Relaxed surfaces of Pt7Cu5 (C2/m)

Miller indices refer to the conventional cell with roughly a = 8.9 Å, b = 8.1 Å, c = 4.6 Å, beta = 100.0°. A slab's termination, or an adsorbate's site, needn't be the most stable one. Unless it was free, the lattice is the bulk crystal's, which may come from another functional.

A (10-1) slab (25 Cu and 35 Pt atoms), relaxed in r2SCAN+rVV10:
60
Lattice="8.128 0 0 0 9.1948 0 0 0 23.0929" pbc="T T F"
Pt 0 3.144 7.125
Pt 2.712 3.089 7.147
Pt 5.416 3.089 7.147
Pt 0 7.692 7.141
Pt 2.698 7.734 7.141
Pt 5.43 7.734 7.141
Cu 1.363 0.832 7.182
Cu 4.064 0.841 7.163
Cu 6.764 0.832 7.182
Cu 1.365 5.443 7.156
Pt 4.064 5.436 7.151
Cu 6.763 5.443 7.156
Cu 2.704 1.61 9.336
Cu 5.424 1.61 9.336
Pt 1.359 3.948 9.346
Pt 6.769 3.948 9.346
Cu 0 6.207 9.333
Cu 2.711 6.201 9.346
Cu 5.417 6.201 9.346
Pt 4.064 8.555 9.329
Pt 0 1.605 9.36
Pt 4.064 3.854 9.385
Pt 1.36 8.455 9.356
Pt 6.768 8.455 9.356
Pt 2.699 0.126 11.534
Pt 5.429 0.126 11.534
Cu 1.358 2.381 11.546
Cu 4.064 2.381 11.546
Cu 6.77 2.381 11.546
Pt 0 4.739 11.523
Cu 1.365 6.978 11.546
Pt 4.064 6.978 11.546
Cu 6.763 6.978 11.546
Pt 0 0.023 11.57
Pt 2.699 4.636 11.559
Pt 5.429 4.636 11.559
Pt 1.359 0.814 13.747
Pt 6.769 0.814 13.747
Pt 4.064 0.908 13.708
Pt 0 3.157 13.733
Pt 1.36 5.502 13.737
Pt 6.768 5.502 13.737
Cu 2.711 7.756 13.747
Cu 5.417 7.756 13.747
Cu 2.704 3.152 13.757
Cu 5.424 3.152 13.757
Pt 4.064 5.402 13.764
Cu 0 7.75 13.76
Pt 2.712 1.673 15.946
Pt 5.416 1.673 15.946
Cu 1.363 3.93 15.911
Cu 4.064 3.921 15.93
Cu 6.764 3.93 15.911
Cu 1.365 8.514 15.937
Pt 4.064 8.52 15.941
Cu 6.763 8.514 15.937
Pt 0 1.618 15.968
Pt 2.698 6.222 15.952
Pt 5.43 6.222 15.952
Pt 0 6.265 15.952

A (131) slab (25 Cu and 35 Pt atoms), relaxed in r2SCAN+rVV10:
60
Lattice="7.1026 0 0 -1.8282 10.5251 0 0 0 23.0931" pbc="T T F"
Pt 3.063 0.566 7.135
Pt 5.125 2.348 7.146
Pt 2.599 3.207 7.137
Pt -0.811 9.325 7.119
Cu 0.561 1.466 7.172
Pt 0.047 4.123 7.152
Cu 4.653 4.953 7.168
Pt 2.106 5.884 7.152
Cu -0.384 6.709 7.166
Pt 4.18 7.612 7.157
Cu 1.7 8.465 7.169
Cu 3.749 10.209 7.183
Cu 2.072 1.752 9.346
Cu 4.112 3.49 9.344
Cu -0.905 5.251 9.335
Pt 3.71 6.098 9.332
Cu 1.173 7.01 9.34
Pt -1.333 7.843 9.341
Cu 3.22 8.753 9.34
Pt 0.735 9.619 9.342
Pt -1.817 10.517 9.344
Pt 4.558 0.887 9.375
Pt 6.614 2.666 9.371
Pt 1.582 4.406 9.38
Cu 1.548 0.269 11.539
Cu 3.613 2.023 11.547
Pt 1.116 2.873 11.52
Pt 3.185 4.613 11.53
Cu 0.636 5.534 11.542
Pt 5.254 6.383 11.536
Pt 2.699 7.286 11.547
Pt 6.11 1.174 11.574
Cu 5.678 3.778 11.554
Pt 0.144 8.189 11.558
Cu 4.762 9.038 11.551
Pt 2.213 9.959 11.563
Cu 3.114 0.557 13.749
Pt 0.612 1.381 13.722
Cu 5.154 2.295 13.747
Pt 2.668 3.16 13.718
Pt 0.113 4.055 13.749
Pt 3.816 10.166 13.713
Pt 4.663 4.953 13.751
Cu 2.178 5.819 13.753
Pt -0.372 6.729 13.753
Cu 4.225 7.562 13.754
Pt 1.688 8.474 13.761
Cu -0.8 9.321 13.758
Pt 2.101 1.699 15.948
Cu -0.438 2.581 15.921
Cu 1.649 4.363 15.91
Cu 3.698 6.107 15.924
Pt 1.218 6.96 15.936
Cu -1.32 7.863 15.927
Pt 3.292 8.688 15.941
Cu 0.745 9.619 15.925
Pt -1.752 10.449 15.941
Pt 4.627 0.84 15.956
Pt 4.163 3.481 15.958
Pt -0.894 5.247 15.974

A (100) slab (15 Cu and 21 Pt atoms), relaxed in r2SCAN+rVV10 with the first 12 atoms held:
36
Lattice="4.6893 0 0 0 8.128 0 0 0 25.0914" pbc="T T F"
Cu 3.133 0 11.436
Cu 0.788 1.366 11.436
Cu 3.133 2.712 11.436
Pt 0.788 4.064 11.436
Cu 3.133 5.416 11.436
Cu 0.788 6.762 11.436
Pt 0.005 0 13.542
Pt 2.363 1.362 13.554
Pt 0.002 2.702 13.644
Pt 0.002 5.426 13.644
Pt 2.363 6.766 13.554
Pt 2.36 4.064 13.655
Pt 0.001 0 7.064
Cu 2.352 1.328 7.117
Cu 4.666 2.653 7.125
Cu 2.36 4.064 7.127
Cu 4.666 5.475 7.125
Cu 2.352 6.8 7.117
Pt 1.571 2.701 9.216
Pt 3.918 4.064 9.203
Pt 1.571 5.427 9.216
Pt 1.563 0 9.336
Pt 3.9 1.356 9.322
Pt 3.9 6.772 9.322
Pt 1.568 0 15.748
Cu 3.907 1.363 15.756
Cu 1.574 2.717 15.766
Cu 3.918 4.064 15.775
Cu 1.574 5.411 15.766
Cu 3.907 6.765 15.756
Pt 3.145 0 17.924
Pt 0.779 1.373 17.916
Pt 3.137 2.714 17.879
Pt 0.793 4.064 17.877
Pt 3.137 5.414 17.879
Pt 0.779 6.755 17.916

A (20-1) slab (30 Cu and 42 Pt atoms), relaxed in r2SCAN+rVV10:
72
Lattice="8.128 0 0 0 11.65 0 0 0 24.6675" pbc="T T F"
Cu 1.387 1.512 7.284
Cu 6.741 1.512 7.284
Cu 4.064 1.56 7.303
Pt 0 11.057 8.026
Pt 2.691 11.1 8.015
Pt 5.437 11.1 8.015
Pt 4.064 5.123 8.119
Pt 1.379 5.189 8.095
Pt 6.749 5.189 8.095
Pt 0 3.084 8.718
Cu 2.7 3.081 8.783
Cu 5.428 3.081 8.783
Cu 1.376 9.033 8.819
Pt 4.064 9.035 8.832
Cu 6.752 9.033 8.819
Pt 0 6.946 9.571
Pt 2.707 6.862 9.642
Pt 5.421 6.862 9.642
Pt 1.357 0.963 9.813
Pt 4.064 1.044 9.769
Pt 6.771 0.963 9.813
Cu 1.36 4.72 10.608
Cu 4.064 4.748 10.629
Cu 6.768 4.72 10.608
Cu 0 10.537 10.627
Cu 2.719 10.541 10.642
Cu 5.409 10.541 10.642
Pt 1.367 8.455 11.403
Pt 6.761 8.455 11.403
Pt 0 2.552 11.499
Pt 2.701 2.62 11.459
Pt 5.427 2.62 11.459
Pt 4.064 8.386 11.482
Pt 0 6.287 12.26
Cu 2.707 6.285 12.271
Cu 5.421 6.285 12.271
Pt 4.064 0.45 12.407
Cu 1.357 0.451 12.397
Cu 6.771 0.451 12.397
Pt 1.363 4.116 13.209
Pt 6.765 4.116 13.209
Pt 4.064 4.184 13.169
Pt 0 10 13.185
Pt 2.697 9.931 13.264
Pt 5.431 9.931 13.264
Cu 0 1.988 14.039
Cu 1.345 7.845 14.026
Cu 4.064 7.849 14.041
Cu 6.783 7.845 14.026
Cu 2.704 2.017 14.06
Cu 5.424 2.017 14.06
Pt 0 5.692 14.898
Pt 2.707 5.773 14.854
Pt 5.421 5.773 14.854
Pt 1.357 11.524 15.026
Pt 6.771 11.524 15.026
Pt 4.064 11.44 15.096
Pt 0 9.351 15.835
Cu 2.688 9.353 15.849
Cu 5.44 9.353 15.849
Cu 1.364 3.655 15.884
Pt 4.064 3.652 15.949
Cu 6.764 3.655 15.884
Pt 0 1.613 16.548
Pt 2.685 1.547 16.573
Pt 5.443 1.547 16.573
Pt 4.064 7.329 16.641
Pt 1.373 7.286 16.653
Pt 6.755 7.286 16.653
Cu 0 5.177 17.364
Cu 2.677 5.224 17.384
Cu 5.451 5.224 17.384
